Relaxed surfaces of Hf4ZnGa10Al (P4mm)

Miller indices refer to the conventional cell with roughly a = 4.0 Å, c = 17.2 Å. A slab's termination, or an adsorbate's site, needn't be the most stable one. Unless it was free, the lattice is the bulk crystal's, which may come from another functional.

A (001) slab (1 Al, 10 Ga, 4 Hf and 1 Zn atoms), relaxed in r2SCAN+rVV10 with the first 8 atoms held:
16
Lattice="3.9281 0 0 0 3.9281 0 0 0 29.8161" pbc="T T F"
Ga 1.964 0 11.728
Ga 0 1.964 11.728
Hf 0 0 13.745
Ga 1.964 1.964 13.939
Ga 1.964 0 16.081
Ga 0 1.964 16.081
Zn 0 0 18.168
Hf 1.964 1.964 18.256
Ga 1.964 0 7.503
Ga 0 1.964 7.503
Al 1.964 1.964 9.56
Hf 0 0 9.746
Ga 1.964 0 20.224
Ga 0 1.964 20.224
Hf 1.964 1.964 22.16
Ga 0 0 22.52

A (114) slab (5 Al, 50 Ga, 20 Hf and 5 Zn atoms), relaxed in r2SCAN+rVV10 with the first 16 atoms held:
80
Lattice="5.5551 0 0 0 20.3442 0 0 0 24.4441" pbc="T T F"
Zn 0 1.012 12.242
Ga 1.389 3.486 12.198
Ga 4.166 3.486 12.198
Hf 0 5.969 12.158
Ga 2.778 6.004 12.181
Ga 1.389 8.627 12.234
Ga 4.166 8.627 12.234
Al 2.778 11.156 12.224
Ga 1.389 13.686 12.216
Ga 4.166 13.686 12.216
Hf 2.778 16.133 12.154
Hf 2.778 1.085 12.291
Hf 0 11.248 12.284
Ga 0 16.297 12.26
Ga 1.389 18.849 12.266
Ga 4.166 18.849 12.266
Ga 1.368 6.599 7.211
Ga 4.187 6.599 7.211
Ga 1.401 16.783 7.246
Ga 4.154 16.783 7.246
Zn 0 4.237 7.289
Ga 2.778 9.257 7.335
Al 2.778 14.279 7.288
Ga 0 19.506 7.404
Ga 1.344 11.718 7.647
Ga 4.211 11.718 7.647
Ga 1.459 1.551 7.708
Ga 4.096 1.551 7.708
Hf 2.778 4.188 7.712
Hf 0 9.067 7.674
Hf 0 14.354 7.706
Hf 2.778 19.218 7.698
Ga 1.375 5.086 9.821
Ga 4.18 5.086 9.821
Ga 0 7.46 9.805
Hf 2.778 7.544 9.825
Ga 1.408 15.263 9.821
Ga 4.147 15.263 9.821
Hf 0 17.712 9.812
Hf 0 2.656 9.915
Ga 1.387 10.14 9.941
Ga 4.168 10.14 9.941
Al 0 12.668 9.907
Ga 2.778 17.703 9.887
Ga 1.379 -0.001 9.981
Ga 4.176 -0.001 9.981
Zn 2.778 2.594 9.969
Hf 2.778 12.813 9.976
Hf 2.778 4.433 14.445
Ga 0 4.521 14.495
Ga 1.389 7.142 14.522
Ga 4.166 7.142 14.522
Hf 0 14.582 14.452
Ga 2.778 14.725 14.543
Ga 1.427 17.293 14.515
Ga 4.128 17.293 14.515
Ga 1.417 1.929 14.585
Ga 4.139 1.929 14.585
Al 0 9.668 14.577
Hf 2.778 9.694 14.648
Ga 1.364 12.107 14.6
Ga 4.192 12.107 14.6
Zn 2.778 19.899 14.578
Hf 0 19.825 14.823
Hf 0 2.935 16.695
Hf 2.778 13.039 16.717
Ga 1.362 5.571 16.768
Ga 4.193 5.571 16.768
Hf 0 8.161 16.846
Hf 2.778 18.371 16.782
Ga 1.439 15.648 16.852
Ga 4.116 15.648 16.852
Zn 0 17.768 16.908
Al 2.778 7.985 17.134
Ga 1.41 0.489 17.159
Ga 4.145 0.489 17.159
Ga 2.778 2.965 17.203
Ga 1.386 10.555 17.193
Ga 4.169 10.555 17.193
Ga 0 13.079 17.199

A (101) slab (6 Al, 60 Ga, 24 Hf and 6 Zn atoms), relaxed in r2SCAN+rVV10 with the first 36 atoms held:
96
Lattice="7.8562 0 0 0 17.4893 0 0 0 26.5156" pbc="T T F"
Ga 0 11.395 11.328
Ga 3.928 11.395 11.328
Ga 1.964 2.791 11.36
Ga 5.892 2.791 11.36
Ga 0 4.878 11.841
Ga 3.928 4.878 11.841
Ga 1.964 13.564 11.828
Ga 5.892 13.564 11.828
Hf 1.964 6.997 12.33
Hf 5.892 6.997 12.33
Hf 0 15.731 12.327
Hf 3.928 15.731 12.327
Ga 1.964 0.195 12.777
Ga 5.892 0.195 12.777
Ga 0 8.908 12.77
Ga 3.928 8.908 12.77
Hf 0 2.16 13.23
Hf 3.928 2.16 13.23
Hf 1.964 10.913 13.232
Hf 5.892 10.913 13.232
Ga 0 13.123 13.742
Ga 3.928 13.123 13.742
Ga 1.964 4.437 13.755
Ga 5.892 4.437 13.755
Zn 0 6.47 14.224
Zn 3.928 6.47 14.224
Al 1.964 15.183 14.216
Al 5.892 15.183 14.216
Ga 1.964 8.467 14.684
Ga 5.892 8.467 14.684
Ga 0 17.243 14.691
Ga 3.928 17.243 14.691
Ga 1.964 1.909 15.188
Ga 5.892 1.909 15.188
Ga 0 10.513 15.155
Ga 3.928 10.513 15.155
Ga 1.967 4.422 7.703
Ga 7.85 13.065 7.681
Ga 2.002 14.617 7.987
Ga 5.849 14.607 7.995
Ga 3.989 5.876 8.083
Ga 7.799 5.885 8.08
Hf 1.969 7.885 8.493
Hf 5.887 7.91 8.517
Hf 3.937 16.644 8.523
Hf 7.85 16.631 8.528
Ga 5.9 1.162 8.735
Ga 0.01 9.863 8.689
Ga 3.914 9.903 8.707
Ga 1.956 1.098 8.758
Hf 0.049 3.086 9.424
Hf 3.876 3.066 9.417
Hf 1.934 11.827 9.432
Hf 5.922 11.802 9.442
Ga 3.926 13.941 9.746
Ga 5.897 5.252 9.829
Ga 0 14.093 10.038
Ga 1.964 5.413 10.063
Zn 0.001 7.452 10.387
Zn 3.925 7.463 10.393
Al 1.973 16.078 10.379
Al 5.884 16.099 10.387
Ga 3.938 0.653 10.808
Ga 7.848 0.66 10.808
Ga 1.967 9.385 10.793
Ga 5.888 9.373 10.808
Ga 0.018 3.966 15.416
Ga 1.953 12.655 15.452
Ga 3.919 4.031 15.608
Ga 5.889 12.736 15.618
Hf 0.061 14.817 16.244
Hf 3.866 14.823 16.249
Hf 1.883 6.085 16.272
Hf 5.976 6.074 16.285
Ga 3.915 8.061 16.479
Ga 5.907 16.843 16.456
Hf 3.871 1.289 16.988
Hf 0.068 1.429 17.044
Hf 5.931 10.048 16.981
Ga 1.946 16.773 17.037
Ga 0.011 8.022 17.075
Hf 1.909 10.208 17.05
Ga 2.269 3.473 17.649
Ga 7.553 12.191 17.64
Ga 5.537 3.456 17.724
Ga 4.249 12.178 17.701
Zn 7.839 4.41 17.837
Al 1.959 13.24 17.891
Zn 3.893 5.666 18.194
Al 5.908 14.348 18.2
Ga 2.231 7.719 18.529
Ga 7.527 16.477 18.526
Ga 5.585 7.654 18.554
Ga 4.302 16.424 18.557
Ga 5.879 0.92 18.891
Ga 3.943 9.562 18.888

A (116) slab (6 Al, 60 Ga, 24 Hf and 6 Zn atoms), relaxed in r2SCAN+rVV10 with the first 37 atoms held:
96
Lattice="5.5551 0 0 0 23.8366 0 0 0 26.4526" pbc="T T F"
Ga 2.778 15.204 11.009
Ga 1.389 5.745 11.472
Ga 4.166 5.745 11.472
Ga 1.389 17.706 11.513
Ga 4.166 17.706 11.513
Al 2.778 8.227 11.957
Hf 0 8.306 12.033
Hf 0 20.232 12.041
Zn 2.778 20.169 11.98
Ga 1.389 10.71 12.442
Ga 4.166 10.71 12.442
Ga 1.389 22.605 12.419
Ga 4.166 22.605 12.419
Ga 0 1.24 12.894
Hf 2.778 1.21 12.865
Hf 2.778 13.122 12.859
Ga 0 13.262 12.995
Ga 1.389 3.803 13.458
Ga 4.166 3.803 13.458
Ga 1.389 15.764 13.499
Ga 4.166 15.764 13.499
Al 0 6.285 13.942
Hf 2.778 6.364 14.019
Zn 0 18.227 13.965
Hf 2.778 18.29 14.027
Ga 1.389 8.768 14.428
Ga 4.166 8.768 14.428
Ga 1.389 20.663 14.405
Ga 4.166 20.663 14.405
Hf 0 11.18 14.845
Hf 0 23.105 14.851
Ga 2.778 23.135 14.88
Ga 2.778 11.32 14.981
Ga 1.389 1.861 15.444
Ga 4.166 1.861 15.444
Ga 1.389 13.822 15.485
Ga 4.166 13.822 15.485
Ga 1.522 10.179 7.353
Ga 4.033 10.179 7.353
Ga 1.511 22.252 7.432
Ga 4.044 22.252 7.432
Zn 2.778 0.763 7.726
Al 2.778 12.547 7.87
Hf 0 0.53 8.148
Ga 1.391 2.951 8.142
Ga 4.165 2.951 8.142
Hf 0 12.372 8.176
Ga 1.382 14.844 8.177
Ga 4.173 14.844 8.177
Ga 0 5.306 8.67
Ga 0 17.286 8.759
Hf 2.778 5.187 9.039
Hf 2.778 17.077 9.063
Ga 1.43 7.665 9.501
Ga 4.125 7.665 9.501
Ga 1.447 19.57 9.603
Ga 4.108 19.57 9.603
Zn 0 21.923 9.696
Al 0 10.029 9.756
Hf 2.778 22.189 10.039
Hf 2.778 10.333 10.083
Ga 1.403 0.771 10.427
Ga 4.152 0.771 10.427
Ga 1.404 12.752 10.446
Ga 4.151 12.752 10.446
Ga 2.778 3.141 10.815
Hf 0 3.19 10.91
Hf 0 15.14 10.904
Al 2.778 4.347 15.956
Hf 0 4.369 16.013
Zn 2.778 16.328 16.021
Hf 0 16.275 16.073
Ga 1.404 6.772 16.383
Ga 4.151 6.772 16.383
Ga 1.417 18.672 16.388
Ga 4.138 18.672 16.388
Hf 2.778 21.144 16.844
Hf 2.778 9.222 16.853
Ga 0 9.603 17.344
Ga 0 21.51 17.308
Ga 1.432 11.893 17.413
Ga 4.124 11.893 17.413
Ga 1.445 23.799 17.351
Ga 4.11 23.799 17.351
Hf 2.778 2.41 17.903
Hf 2.778 14.347 17.892
Zn 0 14.063 18.101
Al 0 2.261 18.169
Hf 0 7.139 18.609
Ga 1.407 16.651 18.631
Ga 4.148 16.651 18.631
Hf 0 19.096 18.609
Ga 1.392 4.685 18.674
Ga 4.163 4.685 18.674
Ga 2.778 7.031 18.914
Ga 2.778 18.993 18.937

A (113) slab (5 Al, 50 Ga, 20 Hf and 5 Zn atoms), relaxed in r2SCAN+rVV10 with the first 28 atoms held:
80
Lattice="5.5551 0 0 2.7776 18.9705 0 0 0 27.255" pbc="T T F"
Ga 1.389 8.822 11.59
Ga 4.166 8.822 11.59
Zn 2.778 6.372 11.938
Hf 5.555 6.451 11.977
Ga 1.389 3.887 12.269
Ga 4.166 3.887 12.269
Hf 5.555 1.178 12.491
Ga 2.778 1.353 12.576
Ga 4.166 17.727 12.853
Ga 6.944 17.727 12.853
Al 2.778 15.217 13.171
Hf 5.555 15.316 13.22
Ga 4.166 12.709 13.491
Ga 6.944 12.709 13.491
Hf 5.555 10.061 13.742
Ga 2.778 10.098 13.76
Ga 1.389 7.602 14.086
Ga 4.166 7.602 14.086
Zn 5.555 5.152 14.433
Hf 2.778 5.231 14.472
Ga 1.389 2.667 14.764
Ga 4.166 2.667 14.764
Hf 5.555 18.928 14.986
Ga 5.555 0.133 15.071
Ga 4.166 16.507 15.348
Ga 6.944 16.507 15.348
Al 5.555 13.997 15.667
Hf 2.778 14.096 15.715
Ga 2.775 3.833 7.535
Ga 1.378 1.17 7.646
Ga 4.178 1.168 7.65
Hf 5.554 3.607 7.72
Al 2.777 17.676 7.907
Hf 5.555 17.786 8.321
Ga 2.778 12.701 8.548
Ga 4.211 15.169 8.587
Ga 6.9 15.17 8.586
Ga 4.183 10.087 8.734
Ga 6.929 10.088 8.736
Hf 5.556 12.561 8.9
Zn 5.556 7.81 9.217
Hf 2.777 7.775 9.522
Ga 1.374 5.234 9.617
Ga 4.179 5.233 9.618
Hf 2.778 2.402 10.064
Ga 5.557 2.561 10.144
Ga 1.364 0.001 10.303
Ga 4.192 0.001 10.304
Al 5.556 16.418 10.704
Hf 2.778 16.555 10.733
Ga 4.172 13.898 11.037
Ga 6.939 13.898 11.037
Ga 5.555 11.181 11.194
Hf 2.778 11.299 11.246
Ga 4.158 11.519 15.944
Ga 6.953 11.519 15.945
Hf 2.777 8.826 16.202
Ga 5.555 8.927 16.244
Ga 1.412 6.383 16.644
Ga 4.143 6.382 16.643
Hf 5.557 4.02 17.02
Zn 2.779 4.095 16.99
Ga 1.428 1.508 17.097
Ga 4.128 1.509 17.099
Hf 2.776 17.641 17.481
Ga 5.554 17.542 17.902
Hf 5.555 12.778 18.122
Ga 4.162 15.178 18.136
Ga 6.947 15.179 18.135
Ga 4.189 10.229 18.363
Ga 6.921 10.226 18.362
Al 2.777 12.676 18.407
Hf 5.554 7.604 18.632
Ga 2.777 7.686 19.137
Hf 2.775 2.784 19.307
Ga 1.334 0.407 19.435
Ga 4.215 0.406 19.435
Ga 1.38 5.198 19.405
Ga 4.173 5.197 19.405
Zn 5.552 2.767 19.739

A (001) slab (1 Al, 10 Ga, 4 Hf and 1 Zn atoms), relaxed in r2SCAN+rVV10 with the first 8 atoms held:
16
Lattice="3.9281 0 0 0 3.9281 0 0 0 29.9009" pbc="T T F"
Ga 1.964 0 11.636
Ga 0 1.964 11.636
Ga 0 0 13.735
Hf 1.964 1.964 13.694
Ga 1.964 0 15.962
Ga 0 1.964 15.962
Al 1.964 1.964 18.075
Hf 0 0 18.185
Ga 1.964 0 7.55
Ga 0 1.964 7.55
Zn 0 0 9.638
Hf 1.964 1.964 9.661
Ga 1.964 0 20.194
Ga 0 1.964 20.194
Hf 0 0 22.123
Ga 1.964 1.964 22.538

A (116) slab (6 Al, 60 Ga, 24 Hf and 6 Zn atoms), relaxed in r2SCAN+rVV10 with the first 40 atoms held:
96
Lattice="5.5551 0 0 0 23.8366 0 0 0 28.3968" pbc="T T F"
Zn 0 2.158 11.938
Al 0 14.053 11.915
Hf 2.778 2.221 11.999
Hf 2.778 14.131 11.992
Ga 1.389 4.594 12.377
Ga 4.166 4.594 12.377
Ga 1.389 16.536 12.4
Ga 4.166 16.536 12.4
Hf 0 7.036 12.823
Hf 0 18.948 12.817
Ga 2.778 7.066 12.852
Ga 2.778 19.087 12.953
Ga 1.389 9.629 13.416
Ga 4.166 9.629 13.416
Ga 1.389 21.59 13.458
Ga 4.166 21.59 13.458
Zn 2.778 0.216 13.924
Al 2.778 12.111 13.901
Hf 0 0.279 13.985
Hf 0 12.189 13.978
Ga 1.389 2.652 14.363
Ga 4.166 2.652 14.363
Ga 1.389 14.594 14.386
Ga 4.166 14.594 14.386
Ga 0 5.124 14.838
Hf 2.778 5.094 14.809
Hf 2.778 17.006 14.803
Ga 0 17.146 14.939
Ga 1.389 7.687 15.402
Ga 4.166 7.687 15.402
Ga 1.389 19.648 15.444
Ga 4.166 19.648 15.444
Al 0 10.169 15.887
Zn 0 22.111 15.91
Hf 2.778 10.248 15.964
Hf 2.778 22.174 15.971
Ga 1.389 0.71 16.349
Ga 4.166 0.71 16.349
Ga 1.389 12.652 16.372
Ga 4.166 12.652 16.372
Ga 1.491 3.943 7.718
Ga 4.064 3.943 7.718
Zn 0 6.414 7.724
Hf 2.778 6.362 8.133
Ga 1.37 8.76 8.07
Ga 4.185 8.76 8.07
Ga 2.778 11.188 8.661
Hf 0 11.015 9.008
Ga 1.384 1.766 9.512
Ga 4.171 1.766 9.512
Ga 1.348 13.553 9.52
Ga 4.207 13.553 9.52
Al 2.778 16.15 9.701
Hf 0 4.268 10.024
Zn 2.778 4.281 10.081
Hf 0 16.133 10.114
Ga 1.405 18.581 10.123
Ga 4.15 18.581 10.123
Ga 1.362 6.674 10.38
Ga 4.193 6.674 10.38
Ga 0 21.105 10.713
Ga 0 9.018 10.813
Hf 2.778 9.056 10.853
Hf 2.778 20.874 10.999
Ga 1.397 11.576 11.447
Ga 4.159 11.576 11.447
Ga 1.425 23.454 11.416
Ga 4.13 23.454 11.416
Hf 0 3.143 16.73
Ga 2.778 3.234 16.822
Hf 0 15.088 16.821
Ga 1.383 5.743 17.356
Ga 4.172 5.743 17.356
Ga 2.778 15.425 17.364
Ga 1.348 17.749 17.373
Ga 4.207 17.749 17.373
Hf 0 8.221 17.95
Al 2.778 8.192 17.889
Hf 0 20.242 17.867
Zn 2.778 19.96 18.01
Ga 1.405 10.583 18.332
Ga 4.15 10.583 18.332
Hf 2.778 1.205 18.637
Ga 1.399 22.532 18.605
Ga 4.156 22.532 18.605
Hf 2.778 12.965 18.718
Ga 0 13.185 18.925
Ga 0 1.131 19.119
Ga 1.41 3.756 19.245
Ga 4.145 3.756 19.245
Hf 2.778 6.229 19.818
Al 0 6.066 20.084
Ga 1.395 8.493 20.623
Ga 4.16 8.493 20.623
Hf 0 10.924 20.566
Ga 2.778 10.876 20.873

A (213) slab (7 Al, 70 Ga, 28 Hf and 7 Zn atoms), relaxed in r2SCAN+rVV10 with the first 42 atoms held:
112
Lattice="8.7834 0 0 -1.7567 17.8388 0 0 0 26.5168" pbc="T T F"
Hf 0 2.589 11.113
Hf -0.878 11.498 11.116
Ga 7.027 4.973 11.295
Ga 6.148 13.835 11.313
Ga 5.27 7.359 11.477
Ga 4.392 16.141 11.519
Ga 4.392 0.674 11.705
Ga 3.513 9.624 11.696
Al 2.635 2.953 11.92
Zn 1.757 11.841 11.93
Ga 0.878 5.232 12.135
Ga 0 14.095 12.152
Hf 7.905 7.658 12.304
Hf 7.027 16.586 12.301
Ga 7.027 0.933 12.545
Ga 6.148 9.884 12.535
Hf 5.27 3.108 12.791
Hf 4.392 12.017 12.795
Ga 3.513 5.492 12.974
Ga 2.635 14.354 12.991
Ga 1.757 7.878 13.155
Ga 0.878 16.66 13.198
Ga 0.878 1.193 13.384
Ga 0 10.143 13.374
Al 7.905 3.472 13.598
Zn 7.027 12.36 13.608
Ga 6.148 5.751 13.813
Ga 5.27 14.614 13.83
Hf 4.392 8.177 13.982
Hf 3.513 17.105 13.979
Ga 3.513 1.452 14.223
Ga 2.635 10.403 14.213
Hf 1.757 3.627 14.47
Hf 0.878 12.536 14.473
Ga 0 6.011 14.652
Ga -0.878 14.873 14.67
Ga 7.027 8.397 14.833
Ga 6.148 17.179 14.876
Ga 6.148 1.712 15.062
Ga 5.27 10.662 15.052
Al 4.392 3.991 15.276
Zn 3.513 12.879 15.286
Ga 7.786 8.391 7.463
Ga 6.928 17.27 7.48
Hf 6.905 1.503 7.871
Hf 5.996 10.398 7.879
Ga 5.343 3.797 7.974
Ga 4.493 12.706 8.023
Al 0.872 1.851 8.33
Ga 3.574 5.54 8.317
Ga 1.581 8.723 8.278
Ga 2.68 14.369 8.341
Ga 0.704 17.556 8.3
Zn -0.041 10.741 8.372
Ga 7.804 4.161 8.846
Ga 4.201 8.669 8.851
Ga 6.903 13.032 8.894
Ga 3.345 17.608 8.871
Hf 6.104 6.61 9.014
Hf 5.198 15.525 9.004
Ga 0.107 6.757 9.329
Hf 3.53 2.06 9.416
Hf 2.673 10.992 9.399
Ga -0.789 15.581 9.382
Ga 1.688 4.375 9.605
Ga 0.819 13.241 9.633
Ga 7.937 0.133 9.996
Ga 7.06 9.054 10.004
Al 6.137 2.336 10.307
Zn 5.265 11.142 10.326
Ga 4.472 4.658 10.579
Hf 2.638 7.107 10.602
Ga 3.596 13.528 10.608
Hf 1.769 16.025 10.577
Ga 1.747 0.403 10.828
Ga 0.876 9.34 10.816
Ga 2.61 6.243 15.437
Ga 1.744 15.127 15.429
Hf 0.882 8.735 15.645
Hf 0.017 17.644 15.655
Ga -0.017 1.957 15.905
Ga -0.893 10.922 15.912
Hf 6.998 4.18 16.236
Ga 5.16 6.588 16.176
Hf 6.121 13.102 16.245
Ga 4.276 15.469 16.163
Ga 4.403 0.006 16.428
Ga 3.512 9.006 16.422
Ga 2.531 2.319 16.914
Ga 1.622 11.279 16.91
Ga 8.027 6.926 17.139
Ga 7.141 15.807 17.165
Hf 6.977 0.247 17.339
Al 0.814 4.519 17.32
Hf 6.103 9.167 17.321
Zn -0.065 13.46 17.394
Hf 3.618 4.744 17.749
Hf 2.768 13.657 17.759
Ga 0.977 15.87 17.834
Ga 5.33 2.568 17.909
Ga 1.849 7.015 17.858
Ga 4.474 11.512 17.915
Ga 8.001 2.605 18.38
Ga 7.088 11.569 18.384
Zn 5.257 14.718 18.442
Ga 0.841 0.444 18.515
Al 6.14 5.88 18.47
Ga -0.043 9.477 18.496
Hf 3.575 0.671 18.817
Ga 4.25 7.458 18.823
Hf 2.674 9.661 18.815
Ga 3.401 16.294 18.825

A (101) slab (3 Al, 30 Ga, 12 Hf and 3 Zn atoms), relaxed in r2SCAN+rVV10 with the first 20 atoms held:
48
Lattice="3.9281 0 0 0 17.4893 0 0 0 26.019" pbc="T T F"
Ga 0 0.636 10.864
Ga 1.964 9.349 10.856
Ga 0 11.395 11.328
Ga 1.964 2.791 11.36
Ga 0 4.878 11.841
Ga 1.964 13.564 11.828
Hf 1.964 6.997 12.33
Hf 0 15.731 12.327
Ga 1.964 0.195 12.777
Ga 0 8.908 12.77
Hf 0 2.16 13.23
Hf 1.964 10.913 13.232
Ga 0 13.123 13.742
Ga 1.964 4.437 13.755
Zn 0 6.47 14.224
Al 1.964 15.183 14.216
Ga 1.964 8.467 14.684
Ga 0 17.243 14.691
Ga 1.964 1.909 15.188
Ga 0 10.513 15.155
Ga 1.964 4.387 7.727
Ga 0 13.067 7.692
Ga 0 5.935 7.93
Ga 1.964 14.644 7.904
Hf 1.964 7.855 8.505
Hf 0 16.59 8.52
Ga 0 9.83 8.725
Ga 1.964 1.079 8.779
Hf 0 3.076 9.388
Hf 1.964 11.814 9.411
Ga 1.964 5.366 10.082
Ga 0 14.048 10.063
Zn 0 7.473 10.402
Al 1.964 16.126 10.397
Ga 0 3.952 15.616
Ga 1.964 12.675 15.591
Hf 0 14.794 16.127
Hf 1.964 6.079 16.166
Ga 0 8.052 16.7
Ga 1.964 16.781 16.678
Hf 0 1.267 17.073
Hf 1.964 10.067 17.06
Ga 1.964 3.407 17.562
Ga 0 12.135 17.584
Zn 0 5.224 17.971
Al 1.964 13.854 18.007
Ga 1.964 7.695 18.513
Ga 0 16.352 18.536

A (112) slab (4 Al, 40 Ga, 16 Hf and 4 Zn atoms), relaxed in r2SCAN+rVV10 with the first 24 atoms held:
64
Lattice="5.5551 0 0 0 17.925 0 0 0 24.9669" pbc="T T F"
Ga 1.389 7.83 10.826
Ga 4.166 7.83 10.826
Ga 1.389 16.824 10.836
Ga 4.166 16.824 10.836
Hf 0 5.536 11.539
Zn 2.778 5.452 11.512
Al 2.778 14.383 11.501
Hf 0 14.488 11.536
Ga 1.389 3.038 12.185
Ga 4.166 3.038 12.185
Ga 1.389 11.943 12.167
Ga 4.166 11.943 12.167
Hf 0 0.386 12.782
Ga 2.778 0.571 12.842
Hf 0 9.357 12.784
Ga 2.778 9.396 12.797
Ga 1.389 6.97 13.467
Ga 4.166 6.97 13.467
Ga 1.389 15.963 13.477
Ga 4.166 15.963 13.477
Al 0 13.523 14.142
Zn 0 4.591 14.152
Hf 2.778 4.675 14.18
Hf 2.778 13.627 14.176
Ga 2.778 11.135 7.443
Ga 2.778 2.547 7.55
Hf 0 2.176 7.744
Hf 0 11.101 7.727
Ga 1.367 8.662 7.94
Ga 4.188 8.662 7.94
Ga 1.375 17.674 7.991
Ga 4.18 17.674 7.991
Zn 0 6.467 8.649
Al 0 15.304 8.59
Hf 2.778 6.465 8.924
Hf 2.778 15.459 8.949
Ga 1.387 12.911 9.4
Ga 4.168 12.911 9.4
Ga 1.379 3.967 9.463
Ga 4.176 3.967 9.463
Hf 2.778 1.247 10.191
Ga 0 10.171 10.195
Hf 2.778 10.228 10.219
Ga 0 1.368 10.26
Ga 1.369 2.193 14.671
Ga 4.186 2.193 14.671
Ga 1.396 11.124 14.676
Ga 4.159 11.124 14.676
Hf 2.778 8.412 15.425
Hf 2.778 17.365 15.441
Ga 0 8.312 15.828
Ga 0 17.312 15.848
Ga 1.406 6.045 16.395
Ga 4.149 6.045 16.395
Ga 1.397 15.036 16.425
Ga 4.158 15.036 16.425
Hf 0 3.686 16.698
Hf 0 12.654 16.724
Ga 1.442 1.377 17.146
Ga 4.113 1.377 17.146
Zn 2.778 3.756 17.104
Ga 1.413 10.276 17.133
Ga 4.142 10.276 17.133
Al 2.778 12.727 17.067

A (214) slab (7 Al, 70 Ga, 28 Hf and 7 Zn atoms), relaxed in r2SCAN+rVV10 with the first 48 atoms held:
112
Lattice="8.7834 0 0 3.5134 18.4343 0 0 0 25.652" pbc="T T F"
Hf 5.27 16.05 10.748
Hf 7.027 2.003 10.839
Ga 5.27 4.393 10.804
Ga 3.513 6.787 10.767
Ga 1.757 9.062 10.779
Zn 8.783 11.291 10.81
Ga 7.027 13.556 10.827
Ga 3.513 18.249 10.792
Ga 2.635 0.15 11.604
Al 0.878 2.439 11.61
Ga 7.905 4.728 11.616
Hf 6.148 7.16 11.564
Ga 4.392 9.397 11.591
Ga 9.662 13.89 11.639
Ga 7.905 16.205 11.634
Hf 2.635 11.545 11.656
Ga 5.27 0.485 12.416
Ga 1.757 5.063 12.428
Ga 8.783 7.456 12.391
Ga 7.027 9.732 12.403
Zn 5.27 11.961 12.434
Hf 10.54 16.72 12.372
Hf 3.513 2.673 12.464
Ga 3.513 14.225 12.451
Ga 7.905 0.819 13.228
Al 6.148 3.109 13.234
Ga 4.392 5.398 13.24
Hf 2.635 7.829 13.188
Ga 9.662 10.067 13.215
Hf 7.905 12.214 13.28
Ga 6.148 14.56 13.263
Ga 4.392 16.875 13.258
Ga 1.757 1.154 14.04
Ga 5.27 8.126 14.015
Ga 3.513 10.402 14.027
Hf 7.027 17.39 13.996
Hf 8.783 3.342 14.088
Ga 7.027 5.733 14.052
Zn 10.54 12.631 14.058
Ga 8.783 14.895 14.075
Hf 7.905 8.499 14.812
Ga 6.148 10.736 14.839
Ga 4.392 1.489 14.852
Al 2.635 3.779 14.858
Ga 9.662 6.068 14.864
Hf 4.392 12.884 14.904
Ga 11.418 15.23 14.887
Ga 9.662 17.544 14.883
Ga 10.539 16.901 7.409
Ga 3.602 2.841 7.539
Ga 8.679 7.842 7.53
Zn 7.054 9.887 7.574
Hf 5.21 0.613 7.702
Hf 3.451 14.64 7.747
Ga 1.798 4.567 7.805
Ga 4.941 12.318 7.786
Al 7.942 0.997 8.131
Ga 4.36 17.238 8.099
Ga 2.678 8.088 8.171
Ga 6.209 14.79 8.195
Ga 6.069 3.364 8.396
Hf 4.282 5.73 8.472
Hf 9.652 10.205 8.482
Ga 7.897 12.56 8.489
Ga 7.057 6.061 8.741
Ga 5.316 8.296 8.826
Zn 3.573 10.435 8.921
Ga 6.95 17.412 8.897
Hf 8.824 15.327 9.146
Hf 1.783 1.259 9.195
Ga 8.697 3.602 9.181
Ga 10.565 12.87 9.194
Hf 9.683 6.454 9.867
Ga 9.659 17.899 9.947
Al 4.384 1.723 10.033
Ga 7.903 8.679 10.002
Hf 6.131 10.837 9.996
Ga 11.419 15.737 9.992
Ga 2.703 3.985 10.142
Ga 4.383 13.321 10.148
Ga 3.436 6.475 15.517
Ga 5.376 15.49 15.549
Ga 7.013 1.86 15.632
Ga 1.766 8.827 15.584
Hf 3.552 18.092 15.628
Ga 8.782 11.097 15.663
Zn 7.018 13.102 15.716
Hf 5.224 4.066 15.824
Ga 6.281 6.857 16.433
Hf 4.37 9.214 16.439
Ga 7.896 15.985 16.451
Hf 9.591 13.617 16.594
Ga 0.819 2.252 16.826
Ga 2.714 11.559 16.796
Ga 6.104 18.316 16.758
Al 7.867 4.484 16.857
Hf 5.26 0.263 17.121
Ga 8.864 7.058 17.233
Hf 1.91 4.781 17.252
Ga 10.654 16.275 17.254
Ga 3.439 2.415 17.461
Ga 6.938 9.54 17.544
Ga 5.278 11.765 17.541
Zn 3.474 14.034 17.532
Ga 4.566 16.443 17.844
Al 4.388 6.052 17.876
Hf 9.666 9.866 17.874
Ga 7.81 0.677 18.036
Hf 6.297 14.295 17.964
Ga 6.168 2.72 18.092
Ga 2.493 7.655 18.117
Ga 7.883 12.034 18.247
